Relaxed structures from a DFT study of Ru(PhEt)(chd) adsorbed on Ru(0001) precovered with 7.5 NH per nm²

They can include metastable forms and reference structures, such as a clean host or a free molecule. Learned potentials proposed many of the starting structures, and made any amorphous part.

A slab (C14H30N12Ru101), relaxed in rev-vdW-DF2 with the first 50 atoms held:
157
Lattice="13.5531 0 0 -6.7765 11.7373 0 0 0 27.5" pbc="T T F"
Ru 0 1.565 6
Ru 2.711 1.565 6
Ru 5.421 1.565 6
Ru 8.132 1.565 6
Ru 10.842 1.565 6
Ru -1.355 3.912 6
Ru 1.355 3.912 6
Ru 4.066 3.912 6
Ru 6.777 3.912 6
Ru 9.487 3.912 6
Ru -2.711 6.26 6
Ru 0 6.26 6
Ru 2.711 6.26 6
Ru 5.421 6.26 6
Ru 8.132 6.26 6
Ru -4.066 8.607 6
Ru -1.355 8.607 6
Ru 1.355 8.607 6
Ru 4.066 8.607 6
Ru 6.776 8.607 6
Ru -5.421 10.955 6
Ru -2.711 10.955 6
Ru 0 10.955 6
Ru 2.711 10.955 6
Ru 5.421 10.955 6
Ru 1.355 0.782 8.138
Ru 4.066 0.782 8.138
Ru 6.777 0.782 8.138
Ru 9.487 0.782 8.138
Ru 12.198 0.782 8.138
Ru 0 3.13 8.138
Ru 2.711 3.13 8.138
Ru 5.421 3.13 8.138
Ru 8.132 3.13 8.138
Ru 10.843 3.13 8.138
Ru -1.355 5.477 8.138
Ru 1.355 5.477 8.138
Ru 4.066 5.477 8.138
Ru 6.777 5.477 8.138
Ru 9.487 5.477 8.138
Ru -2.711 7.825 8.138
Ru 0 7.825 8.138
Ru 2.711 7.825 8.138
Ru 5.421 7.825 8.138
Ru 8.132 7.825 8.138
Ru -4.066 10.172 8.138
Ru -1.355 10.172 8.138
Ru 1.355 10.172 8.138
Ru 4.066 10.172 8.138
Ru 6.777 10.172 8.138
Ru 5.406 1.58 10.221
Ru 10.874 1.554 10.229
Ru 1.355 3.919 10.243
Ru 4.071 3.916 10.242
Ru 8.111 6.245 10.232
Ru 0.017 6.273 10.247
Ru 5.433 6.253 10.245
Ru 1.357 8.592 10.235
Ru 4.06 8.612 10.245
Ru -2.684 10.968 10.235
Ru 5.404 10.967 10.239
Ru -0.026 1.539 10.277
Ru 2.734 1.547 10.286
Ru 8.142 1.56 10.284
Ru -1.353 3.914 10.287
Ru 6.77 3.931 10.285
Ru 9.503 3.909 10.289
Ru -2.723 6.255 10.282
Ru 2.697 6.257 10.297
Ru -4.072 8.606 10.284
Ru -1.321 8.6 10.276
Ru 6.786 8.597 10.294
Ru -5.416 10.946 10.281
Ru 0.003 10.954 10.29
Ru 2.714 10.958 10.302
Ru 1.367 0.816 12.328
Ru 8.083 3.17 12.333
Ru -2.651 7.849 12.327
Ru 0.052 3.074 12.376
Ru 2.712 3.139 12.355
Ru 5.409 3.113 12.355
Ru 4.071 5.466 12.366
Ru 5.34 7.8 12.38
Ru 2.726 7.868 12.373
Ru -1.404 10.142 12.373
Ru 4.138 10.125 12.378
Ru 4.056 0.792 12.497
Ru 6.842 0.79 12.472
Ru 9.421 0.771 12.469
Ru 12.215 0.823 12.478
Ru 10.854 3.196 12.461
Ru 1.385 5.427 12.489
Ru 6.752 5.448 12.493
Ru 9.534 5.441 12.458
Ru -1.432 5.467 12.459
Ru -0.016 7.869 12.489
Ru 8.154 7.891 12.473
Ru -4.093 10.137 12.473
Ru 6.84 10.136 12.457
Ru 1.36 10.239 12.485
N 5.457 1.642 13.686
N 10.797 1.616 13.674
N 1.391 3.781 13.703
N -0.041 6.254 13.66
N 5.327 6.269 13.69
N 8.174 6.263 13.664
N 1.423 8.64 13.682
N -2.705 10.899 13.7
N 5.454 10.924 13.655
N 8.123 0.021 13.805
N 10.837 4.697 13.801
N -5.406 9.401 13.794
H 5.458 1.639 14.712
H 10.761 1.62 14.7
H 1.404 3.737 14.728
H -0.039 6.222 14.686
H 5.307 6.253 14.716
H 8.176 6.272 14.691
H 1.424 8.608 14.708
H -2.707 10.91 14.726
H 5.506 10.95 14.686
H 1.331 0.048 14.841
H 8.107 0.043 14.83
H -2.71 4.693 14.828
H -5.433 9.468 14.819
H 6.012 8.474 15.169
H -0.71 1.39 15.6
C 1.151 0.262 15.903
H 4.036 9.77 15.892
C 5.945 8.804 16.211
C 0.01 1.004 16.329
C 4.818 9.557 16.627
H 2.413 11.074 16.561
H -4.057 10.756 16.715
H 10.386 0.627 16.809
H 7.89 8.007 16.798
C -4.828 11.491 16.983
C 6.996 8.543 17.127
Ru 6.69 10.748 17.149
C 2.879 11.72 17.321
H 8.867 0.621 17.744
C -0.128 1.093 17.755
H 3.122 1.349 17.847
C 4.727 10.063 17.954
H 12.468 1.479 18.129
C 2.312 0.656 18.15
C 3.556 10.898 18.416
C 6.888 8.977 18.484
C 1.073 1.437 18.621
H 1.258 2.528 18.589
C 5.763 9.727 18.888
H 2.811 10.229 18.886
H 2.721 0.044 18.97
H 7.695 8.78 19.189
H 3.908 11.568 19.217
H 0.839 1.197 19.671
H 5.707 10.11 19.909

A slab (C14H30N12Ru101), relaxed in rev-vdW-DF2 with the first 50 atoms held:
157
Lattice="13.5531 0 0 -6.7765 11.7373 0 0 0 27.5" pbc="T T F"
Ru 0 1.565 6
Ru 2.711 1.565 6
Ru 5.421 1.565 6
Ru 8.132 1.565 6
Ru 10.842 1.565 6
Ru -1.355 3.912 6
Ru 1.355 3.912 6
Ru 4.066 3.912 6
Ru 6.777 3.912 6
Ru 9.487 3.912 6
Ru -2.711 6.26 6
Ru 0 6.26 6
Ru 2.711 6.26 6
Ru 5.421 6.26 6
Ru 8.132 6.26 6
Ru -4.066 8.607 6
Ru -1.355 8.607 6
Ru 1.355 8.607 6
Ru 4.066 8.607 6
Ru 6.776 8.607 6
Ru -5.421 10.955 6
Ru -2.711 10.955 6
Ru 0 10.955 6
Ru 2.711 10.955 6
Ru 5.421 10.955 6
Ru 1.355 0.782 8.138
Ru 4.066 0.782 8.138
Ru 6.777 0.782 8.138
Ru 9.487 0.782 8.138
Ru 12.198 0.782 8.138
Ru 0 3.13 8.138
Ru 2.711 3.13 8.138
Ru 5.421 3.13 8.138
Ru 8.132 3.13 8.138
Ru 10.843 3.13 8.138
Ru -1.355 5.477 8.138
Ru 1.355 5.477 8.138
Ru 4.066 5.477 8.138
Ru 6.777 5.477 8.138
Ru 9.487 5.477 8.138
Ru -2.711 7.825 8.138
Ru 0 7.825 8.138
Ru 2.711 7.825 8.138
Ru 5.421 7.825 8.138
Ru 8.132 7.825 8.138
Ru -4.066 10.172 8.138
Ru -1.355 10.172 8.138
Ru 1.355 10.172 8.138
Ru 4.066 10.172 8.138
Ru 6.777 10.172 8.138
Ru 5.405 1.58 10.221
Ru 10.874 1.554 10.23
Ru 1.356 3.919 10.243
Ru 4.071 3.916 10.242
Ru 8.111 6.245 10.232
Ru 0.017 6.273 10.247
Ru 5.433 6.254 10.245
Ru 1.357 8.592 10.235
Ru 4.06 8.612 10.246
Ru -2.684 10.969 10.234
Ru 5.404 10.967 10.239
Ru -0.026 1.539 10.277
Ru 2.734 1.547 10.286
Ru 8.143 1.56 10.285
Ru -1.353 3.914 10.287
Ru 6.77 3.932 10.285
Ru 9.503 3.909 10.289
Ru -2.723 6.255 10.282
Ru 2.698 6.257 10.297
Ru -4.072 8.605 10.283
Ru -1.321 8.599 10.275
Ru 6.786 8.597 10.294
Ru -5.416 10.946 10.281
Ru 0.003 10.954 10.289
Ru 2.715 10.958 10.303
Ru 1.367 0.816 12.328
Ru 8.083 3.17 12.334
Ru -2.651 7.849 12.327
Ru 0.052 3.074 12.376
Ru 2.713 3.139 12.354
Ru 5.409 3.113 12.355
Ru 4.071 5.467 12.366
Ru 5.341 7.801 12.381
Ru 2.726 7.869 12.373
Ru -1.403 10.141 12.372
Ru 4.14 10.126 12.38
Ru 4.056 0.792 12.495
Ru 6.842 0.789 12.47
Ru 9.421 0.771 12.473
Ru 12.215 0.823 12.478
Ru 10.854 3.195 12.462
Ru 1.385 5.427 12.489
Ru 6.753 5.448 12.494
Ru 9.534 5.44 12.458
Ru -1.432 5.467 12.459
Ru -0.016 7.869 12.489
Ru 8.155 7.891 12.473
Ru -4.091 10.137 12.47
Ru 6.841 10.136 12.457
Ru 1.36 10.239 12.484
N 5.457 1.642 13.685
N 10.8 1.616 13.675
N 1.391 3.781 13.703
N -0.041 6.254 13.659
N 5.326 6.269 13.691
N 8.175 6.263 13.665
N 1.423 8.641 13.682
N -2.705 10.899 13.697
N 5.457 10.925 13.657
N 8.117 0.019 13.806
N 10.837 4.697 13.802
N -5.401 9.402 13.793
H 5.458 1.638 14.712
H 10.769 1.621 14.701
H 1.404 3.737 14.728
H -0.038 6.222 14.686
H 5.303 6.25 14.717
H 8.179 6.272 14.692
H 1.422 8.611 14.708
H -2.708 10.911 14.724
H 5.514 10.953 14.687
H 8.087 0.036 14.83
H 1.302 0.055 14.804
H -2.71 4.693 14.828
H -5.423 9.47 14.818
H 6.207 8.361 15.251
H -0.688 1.419 15.658
H 4.169 9.645 15.786
C 1.167 0.26 15.875
H 2.947 11.388 16.141
C 6.075 8.742 16.268
C 0.054 1.014 16.353
C 4.916 9.499 16.573
H -4.031 10.719 16.609
C -4.778 11.464 16.916
H 10.646 0.903 16.992
H 8 8.035 17.006
C 9.865 0.137 17.117
Ru 6.735 10.75 17.153
C 7.076 8.561 17.255
H 8.926 0.644 17.384
H 3.228 1.298 17.744
C -0.023 1.086 17.785
C 4.725 10.059 17.868
C 2.424 0.612 18.076
H 12.596 1.482 18.205
C 3.492 10.867 18.196
H 2.654 10.168 18.373
C 1.216 1.401 18.607
H 1.414 2.49 18.584
C 6.877 9.057 18.582
C 5.709 9.795 18.875
H -3.916 11.724 18.871
H 3.658 11.392 19.15
H 7.64 8.91 19.346
H 1.019 1.148 19.661
H 5.581 10.23 19.869

A slab (C14H30N12Ru101), relaxed in rev-vdW-DF2 with the first 50 atoms held:
157
Lattice="13.5531 0 0 -6.7765 11.7373 0 0 0 27.5" pbc="T T F"
Ru 0 1.565 6
Ru 2.711 1.565 6
Ru 5.421 1.565 6
Ru 8.132 1.565 6
Ru 10.842 1.565 6
Ru -1.355 3.912 6
Ru 1.355 3.912 6
Ru 4.066 3.912 6
Ru 6.777 3.912 6
Ru 9.487 3.912 6
Ru -2.711 6.26 6
Ru 0 6.26 6
Ru 2.711 6.26 6
Ru 5.421 6.26 6
Ru 8.132 6.26 6
Ru -4.066 8.607 6
Ru -1.355 8.607 6
Ru 1.355 8.607 6
Ru 4.066 8.607 6
Ru 6.776 8.607 6
Ru -5.421 10.955 6
Ru -2.711 10.955 6
Ru 0 10.955 6
Ru 2.711 10.955 6
Ru 5.421 10.955 6
Ru 1.355 0.782 8.138
Ru 4.066 0.782 8.138
Ru 6.777 0.782 8.138
Ru 9.487 0.782 8.138
Ru 12.198 0.782 8.138
Ru 0 3.13 8.138
Ru 2.711 3.13 8.138
Ru 5.421 3.13 8.138
Ru 8.132 3.13 8.138
Ru 10.843 3.13 8.138
Ru -1.355 5.477 8.138
Ru 1.355 5.477 8.138
Ru 4.066 5.477 8.138
Ru 6.777 5.477 8.138
Ru 9.487 5.477 8.138
Ru -2.711 7.825 8.138
Ru 0 7.825 8.138
Ru 2.711 7.825 8.138
Ru 5.421 7.825 8.138
Ru 8.132 7.825 8.138
Ru -4.066 10.172 8.138
Ru -1.355 10.172 8.138
Ru 1.355 10.172 8.138
Ru 4.066 10.172 8.138
Ru 6.777 10.172 8.138
Ru 5.404 1.583 10.233
Ru 10.87 1.555 10.227
Ru 4.077 3.915 10.246
Ru 8.113 6.249 10.211
Ru -2.737 6.251 10.25
Ru -1.339 8.612 10.249
Ru 1.356 8.589 10.232
Ru -2.693 10.977 10.235
Ru 5.406 10.97 10.241
Ru -0.024 1.541 10.279
Ru 2.739 1.569 10.312
Ru 8.143 1.558 10.279
Ru -1.357 3.9 10.262
Ru 1.359 3.913 10.251
Ru 6.761 3.913 10.288
Ru 9.497 3.909 10.298
Ru 5.434 6.247 10.262
Ru 0.012 6.278 10.27
Ru 2.715 6.256 10.285
Ru -4.075 8.596 10.284
Ru 4.051 8.609 10.262
Ru 6.793 8.613 10.283
Ru -0.008 10.935 10.323
Ru -5.421 10.95 10.278
Ru 2.714 10.952 10.298
Ru 1.357 0.833 12.337
Ru 8.084 3.152 12.333
Ru -1.419 5.448 12.346
Ru -2.644 7.818 12.345
Ru 5.34 7.782 12.32
Ru 0.041 3.128 12.355
Ru 1.314 5.48 12.384
Ru 6.79 5.485 12.375
Ru 4.103 5.573 12.406
Ru 2.78 7.8 12.401
Ru 4.12 10.137 12.382
Ru 4.061 0.778 12.461
Ru 6.854 0.759 12.461
Ru 9.426 0.775 12.47
Ru 12.216 0.816 12.484
Ru 2.667 3.136 12.487
Ru 5.453 3.165 12.46
Ru 10.855 3.204 12.463
Ru 9.533 5.453 12.469
Ru 0.006 7.803 12.466
Ru 8.135 7.873 12.475
Ru -1.4 10.14 12.489
Ru 6.838 10.14 12.452
Ru -4.131 10.155 12.464
Ru 1.387 10.239 12.488
N 4.081 4.013 13.641
N 1.452 8.573 13.649
N 5.479 1.578 13.664
N 10.804 1.624 13.675
N 1.255 3.939 13.706
N 8.111 6.241 13.67
N -1.385 8.521 13.715
N 5.446 10.909 13.658
N -2.789 10.963 13.701
N 8.137 0.014 13.812
N -2.656 4.751 13.782
N -5.415 9.385 13.787
H 5.443 1.558 14.69
H 10.77 1.623 14.701
H 1.252 3.939 14.732
H 4.059 4.036 14.667
H 8.114 6.225 14.696
H -1.378 8.543 14.742
H 1.441 8.556 14.675
H 5.495 10.899 14.69
H -2.803 10.962 14.729
H 8.108 0.054 14.835
H -2.657 4.743 14.807
H 8.098 9.442 14.813
H -5.53 11.699 14.895
H 6.303 8.062 15.156
H 4.224 9.312 15.618
H 12.778 1.205 15.846
C 1.102 0.069 15.978
H 3.001 11.094 15.985
C 6.12 8.434 16.17
C 4.936 9.162 16.436
C -0.027 0.758 16.509
H -4.072 10.506 16.619
H 10.596 0.558 17.001
H 8.028 7.756 16.974
C -4.836 11.209 16.979
C 3.052 11.507 17.004
H 8.858 0.236 17.235
C 7.08 8.251 17.195
Ru 6.69 10.438 17.152
C 4.665 9.667 17.74
C -0.112 0.716 17.941
H 3.138 0.992 17.941
C 3.392 10.427 18.033
H 2.559 9.702 18.09
C 2.343 0.269 18.208
H 12.497 1.057 18.386
C 6.809 8.701 18.525
C 1.117 0.995 18.791
H 1.294 2.086 18.848
C 5.605 9.397 18.782
H 3.472 10.88 19.034
H -3.993 11.327 18.955
H 7.537 8.547 19.321
H 0.923 0.661 19.823
H 5.418 9.795 19.782

A slab (C14H30N12Ru101), relaxed in rev-vdW-DF2 with the first 50 atoms held:
157
Lattice="13.5531 0 0 -6.7765 11.7373 0 0 0 27.5" pbc="T T F"
Ru 0 1.565 6
Ru 2.711 1.565 6
Ru 5.421 1.565 6
Ru 8.132 1.565 6
Ru 10.842 1.565 6
Ru -1.355 3.912 6
Ru 1.355 3.912 6
Ru 4.066 3.912 6
Ru 6.777 3.912 6
Ru 9.487 3.912 6
Ru -2.711 6.26 6
Ru 0 6.26 6
Ru 2.711 6.26 6
Ru 5.421 6.26 6
Ru 8.132 6.26 6
Ru -4.066 8.607 6
Ru -1.355 8.607 6
Ru 1.355 8.607 6
Ru 4.066 8.607 6
Ru 6.776 8.607 6
Ru -5.421 10.955 6
Ru -2.711 10.955 6
Ru 0 10.955 6
Ru 2.711 10.955 6
Ru 5.421 10.955 6
Ru 1.355 0.782 8.138
Ru 4.066 0.782 8.138
Ru 6.777 0.782 8.138
Ru 9.487 0.782 8.138
Ru 12.198 0.782 8.138
Ru 0 3.13 8.138
Ru 2.711 3.13 8.138
Ru 5.421 3.13 8.138
Ru 8.132 3.13 8.138
Ru 10.843 3.13 8.138
Ru -1.355 5.477 8.138
Ru 1.355 5.477 8.138
Ru 4.066 5.477 8.138
Ru 6.777 5.477 8.138
Ru 9.487 5.477 8.138
Ru -2.711 7.825 8.138
Ru 0 7.825 8.138
Ru 2.711 7.825 8.138
Ru 5.421 7.825 8.138
Ru 8.132 7.825 8.138
Ru -4.066 10.172 8.138
Ru -1.355 10.172 8.138
Ru 1.355 10.172 8.138
Ru 4.066 10.172 8.138
Ru 6.777 10.172 8.138
Ru 5.405 1.583 10.233
Ru 10.871 1.556 10.227
Ru 4.077 3.915 10.246
Ru 8.113 6.249 10.212
Ru -2.737 6.251 10.25
Ru -1.339 8.612 10.249
Ru 1.357 8.589 10.232
Ru -2.692 10.977 10.235
Ru 5.407 10.97 10.242
Ru -0.024 1.541 10.279
Ru 2.739 1.569 10.312
Ru 8.143 1.558 10.278
Ru -1.357 3.9 10.262
Ru 1.359 3.913 10.251
Ru 6.761 3.913 10.288
Ru 9.497 3.909 10.298
Ru 5.434 6.247 10.262
Ru 0.012 6.278 10.27
Ru 2.715 6.256 10.285
Ru -4.075 8.596 10.284
Ru 4.051 8.609 10.262
Ru 6.793 8.613 10.284
Ru -0.008 10.935 10.325
Ru -5.421 10.95 10.277
Ru 2.714 10.951 10.298
Ru 1.358 0.833 12.337
Ru 8.084 3.152 12.333
Ru -1.419 5.448 12.346
Ru -2.644 7.819 12.345
Ru 5.34 7.782 12.32
Ru 0.041 3.128 12.354
Ru 1.314 5.479 12.384
Ru 6.789 5.486 12.375
Ru 4.103 5.573 12.406
Ru 2.78 7.8 12.4
Ru 4.119 10.136 12.381
Ru 4.061 0.777 12.462
Ru 6.855 0.759 12.463
Ru 9.427 0.775 12.466
Ru 12.215 0.816 12.484
Ru 2.667 3.136 12.487
Ru 5.453 3.165 12.46
Ru 10.854 3.204 12.463
Ru 9.532 5.454 12.469
Ru 0.006 7.803 12.466
Ru 8.135 7.874 12.477
Ru -1.4 10.14 12.489
Ru 6.839 10.141 12.452
Ru -4.13 10.156 12.464
Ru 1.388 10.239 12.491
N 4.081 4.014 13.641
N 1.452 8.572 13.65
N 5.479 1.578 13.664
N 10.802 1.624 13.674
N 1.255 3.939 13.706
N 8.11 6.242 13.67
N -1.385 8.52 13.715
N 5.445 10.908 13.657
N -2.789 10.963 13.702
N 8.143 0.017 13.812
N -2.656 4.751 13.782
N -5.414 9.388 13.788
H 5.442 1.559 14.691
H 10.762 1.626 14.701
H 1.251 3.938 14.732
H 4.059 4.037 14.667
H 8.109 6.226 14.696
H -1.377 8.542 14.742
H 1.44 8.549 14.676
H 5.492 10.9 14.689
H -2.8 10.96 14.731
H 8.126 0.063 14.836
H -2.657 4.742 14.807
H -5.449 9.454 14.814
H -5.457 11.713 14.917
H 6.191 8.171 15.104
H 12.784 1.198 15.74
H 4.146 9.408 15.722
C 1.123 0.106 15.989
C 6.066 8.509 16.138
H 2.48 10.678 16.299
C -0.045 0.785 16.449
C 4.896 9.222 16.496
H 10.368 0.27 16.687
H -4.055 10.599 16.741
H 8.011 7.793 16.814
C -4.851 11.293 17.045
C 7.08 8.287 17.102
Ru 6.688 10.479 17.145
C 2.853 11.312 17.117
H 8.783 0.163 17.502
C 4.71 9.701 17.825
C -0.2 0.776 17.876
H 3.033 1.137 18.019
C 3.482 10.478 18.233
C 2.249 0.396 18.27
H 12.38 1.106 18.262
C 6.884 8.696 18.458
H 2.731 9.769 18.628
C 0.978 1.096 18.781
H 1.125 2.192 18.835
C 5.707 9.39 18.808
H 3.753 11.133 19.077
H -4.099 11.486 19.052
H 7.659 8.519 19.204
H 0.741 0.768 19.805
H 5.58 9.758 19.829

A slab (C14H30N12Ru101), relaxed in rev-vdW-DF2 with the first 50 atoms held:
157
Lattice="13.5531 0 0 -6.7765 11.7373 0 0 0 27.5" pbc="T T F"
Ru 0 1.565 6
Ru 2.711 1.565 6
Ru 5.421 1.565 6
Ru 8.132 1.565 6
Ru 10.842 1.565 6
Ru -1.355 3.912 6
Ru 1.355 3.912 6
Ru 4.066 3.912 6
Ru 6.777 3.912 6
Ru 9.487 3.912 6
Ru -2.711 6.26 6
Ru 0 6.26 6
Ru 2.711 6.26 6
Ru 5.421 6.26 6
Ru 8.132 6.26 6
Ru -4.066 8.607 6
Ru -1.355 8.607 6
Ru 1.355 8.607 6
Ru 4.066 8.607 6
Ru 6.776 8.607 6
Ru -5.421 10.955 6
Ru -2.711 10.955 6
Ru 0 10.955 6
Ru 2.711 10.955 6
Ru 5.421 10.955 6
Ru 1.355 0.782 8.138
Ru 4.066 0.782 8.138
Ru 6.777 0.782 8.138
Ru 9.487 0.782 8.138
Ru 12.198 0.782 8.138
Ru 0 3.13 8.138
Ru 2.711 3.13 8.138
Ru 5.421 3.13 8.138
Ru 8.132 3.13 8.138
Ru 10.843 3.13 8.138
Ru -1.355 5.477 8.138
Ru 1.355 5.477 8.138
Ru 4.066 5.477 8.138
Ru 6.777 5.477 8.138
Ru 9.487 5.477 8.138
Ru -2.711 7.825 8.138
Ru 0 7.825 8.138
Ru 2.711 7.825 8.138
Ru 5.421 7.825 8.138
Ru 8.132 7.825 8.138
Ru -4.066 10.172 8.138
Ru -1.355 10.172 8.138
Ru 1.355 10.172 8.138
Ru 4.066 10.172 8.138
Ru 6.777 10.172 8.138
Ru 5.407 1.579 10.222
Ru 10.873 1.557 10.229
Ru 1.355 3.916 10.236
Ru 4.07 3.917 10.248
Ru 8.115 6.248 10.226
Ru -2.732 6.253 10.25
Ru 5.435 6.255 10.242
Ru -1.337 8.612 10.249
Ru 1.36 8.591 10.227
Ru 4.058 8.607 10.248
Ru -2.688 10.98 10.242
Ru 5.403 10.969 10.243
Ru -0.024 1.547 10.288
Ru 2.728 1.55 10.287
Ru 8.14 1.557 10.288
Ru -1.351 3.901 10.26
Ru 6.772 3.934 10.284
Ru 9.498 3.908 10.295
Ru 0.017 6.275 10.277
Ru 2.713 6.257 10.267
Ru -4.07 8.603 10.287
Ru 6.781 8.602 10.296
Ru -5.423 10.949 10.282
Ru -0.01 10.944 10.323
Ru 2.716 10.961 10.298
Ru 1.359 0.821 12.334
Ru 5.415 3.132 12.349
Ru 8.089 3.173 12.335
Ru -1.413 5.452 12.342
Ru -2.644 7.819 12.344
Ru 0.046 3.122 12.373
Ru 2.71 3.15 12.36
Ru 1.368 5.465 12.386
Ru 4.085 5.479 12.363
Ru 2.711 7.841 12.361
Ru 5.351 7.809 12.378
Ru 4.133 10.123 12.378
Ru 4.062 0.819 12.479
Ru 6.854 0.776 12.482
Ru 9.425 0.775 12.469
Ru 12.22 0.817 12.493
Ru 10.866 3.202 12.459
Ru 6.765 5.448 12.492
Ru 9.553 5.454 12.456
Ru 0.009 7.808 12.477
Ru 8.159 7.888 12.473
Ru -1.393 10.143 12.482
Ru 6.832 10.134 12.476
Ru -4.131 10.159 12.467
Ru 1.388 10.238 12.495
N 10.803 1.623 13.671
N 5.477 1.662 13.671
N 1.373 3.894 13.664
N 5.346 6.278 13.687
N 8.185 6.259 13.664
N -1.392 8.525 13.716
N 1.439 8.588 13.677
N 5.436 10.911 13.676
N -2.779 10.976 13.686
N 8.145 0.013 13.819
N -2.647 4.751 13.777
N -5.415 9.391 13.807
H 10.795 1.629 14.699
H 5.481 1.706 14.696
H 1.369 3.858 14.695
H 5.36 6.289 14.714
H 8.19 6.276 14.69
H -1.384 8.544 14.744
H 1.425 8.576 14.703
H -2.769 10.942 14.711
H 5.421 10.914 14.703
H 8.152 0.033 14.844
H -2.656 4.742 14.802
H -5.413 9.408 14.833
H 3.365 2.319 15.145
H -0.77 3.143 15.088
H 3.337 4.806 15.269
H 0.063 1.163 15.944
C 3.516 2.809 16.112
H 5.6 0.269 16.204
C -0.845 3.121 16.188
C 3.495 4.232 16.188
H 0.079 5.144 16.264
H 3.059 0.212 16.392
H -1.902 3.352 16.434
C -0.466 1.736 16.727
C 0.05 4.189 16.805
H 12.184 1.147 16.991
H -1.711 10.579 17.117
C -1.679 11.68 17.128
C 3.684 0.53 17.245
C 3.68 2.037 17.303
C 3.629 4.897 17.43
H 3.567 5.985 17.478
Ru 1.947 3.39 17.573
C 0.442 1.885 17.933
H 5.724 0.253 17.977
H 3.2 0.133 18.153
C 0.116 4.255 18.241
H 0.792 0.939 18.364
C 3.833 2.709 18.549
C 3.754 4.13 18.623
H 0.105 5.18 18.822
C 0.291 2.978 18.858
H 3.921 2.122 19.466
H 3.817 4.627 19.592
H 0.431 2.875 19.937
